Relaxed surfaces of TaNbC2 (R-3m)

Miller indices refer to the conventional cell with roughly a = 3.2 Å, c = 15.6 Å. A slab's termination, or an adsorbate's site, needn't be the most stable one. Unless it was free, the lattice is the bulk crystal's, which may come from another functional.

A (10-14) slab (8 C, 4 Nb and 4 Ta atoms), relaxed in r2SCAN:
16
Lattice="3.162 0 0 0 6.3268 0 0 0 21.6371" pbc="T T F"
C 0 3.182 7.415
C 0 6.313 7.437
Nb 1.581 1.587 7.612
Ta 1.581 4.745 7.602
C 1.581 4.763 9.631
C 1.581 1.563 9.663
Ta 0 0.008 9.777
Nb 0 3.154 9.774
Ta 1.581 1.572 11.861
Nb 1.581 4.754 11.863
C 0 0.017 11.974
C 0 3.144 12.006
Ta 0 3.162 14.035
Nb 0 6.32 14.025
C 1.581 1.594 14.2
C 1.581 4.725 14.222

A (10-14) slab with H added as an adsorbate (16 C, 1 H, 8 Nb and 8 Ta atoms), relaxed in r2SCAN with the first 16 atoms held:
33
Lattice="6.3239 0 0 0 6.3268 0 0 0 21.6371" pbc="T T F"
C 0 3.182 6.165
C 3.162 3.182 6.165
C 0 6.313 6.187
C 3.162 6.313 6.187
Nb 1.581 1.587 6.362
Nb 4.743 1.587 6.362
Ta 1.581 4.745 6.352
Ta 4.743 4.745 6.352
C 1.581 1.563 8.413
C 4.743 1.563 8.413
C 1.581 4.763 8.381
C 4.743 4.763 8.381
Ta 0 0.008 8.527
Ta 3.162 0.008 8.527
Nb 0 3.154 8.524
Nb 3.162 3.154 8.524
Ta 1.529 1.631 10.631
Ta 4.794 1.631 10.631
Nb 1.513 4.688 10.63
Nb 4.811 4.688 10.63
C 0 0.018 10.729
C 3.162 0.011 10.713
C 0 3.137 10.748
C 3.162 3.146 10.76
Nb 3.162 6.321 12.736
Ta 3.162 3.16 12.8
Nb 0 6.318 12.791
C 1.591 1.583 12.937
C 4.733 1.583 12.937
Ta 0 3.162 12.997
C 1.588 4.731 12.953
C 4.736 4.731 12.953
H 0 3.132 14.804

A (10-14) slab with H added as an adsorbate (16 C, 1 H, 8 Nb and 8 Ta atoms), relaxed in r2SCAN with the first 16 atoms held:
33
Lattice="6.3239 0 0 0 6.3268 0 0 0 21.6371" pbc="T T F"
C 0 3.182 6.165
C 3.162 3.182 6.165
C 0 6.313 6.187
C 3.162 6.313 6.187
Nb 1.581 1.587 6.362
Nb 4.743 1.587 6.362
Ta 1.581 4.745 6.352
Ta 4.743 4.745 6.352
C 1.581 1.563 8.413
C 4.743 1.563 8.413
C 1.581 4.763 8.381
C 4.743 4.763 8.381
Ta 0 0.008 8.527
Ta 3.162 0.008 8.527
Nb 0 3.154 8.524
Nb 3.162 3.154 8.524
Ta 1.627 1.528 10.633
Ta 4.697 1.528 10.633
Nb 1.643 4.801 10.632
Nb 4.681 4.801 10.632
C 0 0.013 10.732
C 3.162 0.022 10.718
C 0 3.148 10.739
C 3.162 3.143 10.767
Ta 0 3.162 12.751
Ta 3.162 3.162 12.808
Nb 0 6.325 12.795
C 1.572 1.604 12.941
C 4.752 1.604 12.941
C 1.575 4.722 12.958
C 4.749 4.722 12.958
Nb 3.162 6.321 12.978
H 3.162 0.023 14.795

A (10-14) slab with OH added as an adsorbate (16 C, 1 H, 8 Nb, 1 O and 8 Ta atoms), relaxed in r2SCAN with the first 16 atoms held:
34
Lattice="6.3239 0 0 0 6.3268 0 0 0 21.6371" pbc="T T F"
C 0 3.182 6.165
C 3.162 3.182 6.165
C 0 6.313 6.187
C 3.162 6.313 6.187
Nb 1.581 1.587 6.362
Nb 4.743 1.587 6.362
Ta 1.581 4.745 6.352
Ta 4.743 4.745 6.352
C 1.581 1.563 8.413
C 4.743 1.563 8.413
C 1.581 4.763 8.381
C 4.743 4.763 8.381
Ta 0 0.008 8.527
Ta 3.162 0.008 8.527
Nb 0 3.154 8.524
Nb 3.162 3.154 8.524
Ta 1.527 1.633 10.627
Ta 4.794 1.63 10.626
Nb 1.516 4.69 10.624
Nb 4.813 4.686 10.632
C 0 0.016 10.722
C 3.163 0.011 10.708
C 0.001 3.137 10.786
C 3.163 3.145 10.751
Nb 3.162 6.322 12.725
Ta 3.159 3.16 12.785
Nb 0.001 6.315 12.779
C 1.589 1.585 12.936
C 4.728 1.578 12.924
C 1.593 4.734 12.937
C 4.735 4.729 12.956
Ta 0.001 3.155 13.13
O 0.011 3.142 15.061
H 5.689 3.574 15.621

A (10-14) slab with OH added as an adsorbate (16 C, 1 H, 8 Nb, 1 O and 8 Ta atoms), relaxed in r2SCAN with the first 16 atoms held:
34
Lattice="6.3239 0 0 0 6.3268 0 0 0 21.6371" pbc="T T F"
C 0 3.182 6.165
C 3.162 3.182 6.165
C 0 6.313 6.187
C 3.162 6.313 6.187
Nb 1.581 1.587 6.362
Nb 4.743 1.587 6.362
Ta 1.581 4.745 6.352
Ta 4.743 4.745 6.352
C 1.581 1.563 8.413
C 4.743 1.563 8.413
C 1.581 4.763 8.381
C 4.743 4.763 8.381
Ta 0 0.008 8.527
Ta 3.162 0.008 8.527
Nb 0 3.154 8.524
Nb 3.162 3.154 8.524
Ta 1.537 1.53 10.626
Ta 4.794 1.524 10.634
Nb 1.519 4.803 10.626
Nb 4.801 4.798 10.624
C 3.163 0.013 10.723
C 3.163 3.146 10.732
C 0.002 0.02 10.764
C 0 3.142 10.756
Ta 3.161 3.163 12.737
Ta 0 3.168 12.79
Nb 3.162 6.322 12.781
C 1.593 1.608 12.927
C 4.735 1.605 12.943
C 4.734 4.717 12.938
C 1.585 4.723 12.956
Nb 0.004 6.321 13.124
O 6.317 0.011 15.063
H 5.849 0.643 15.61
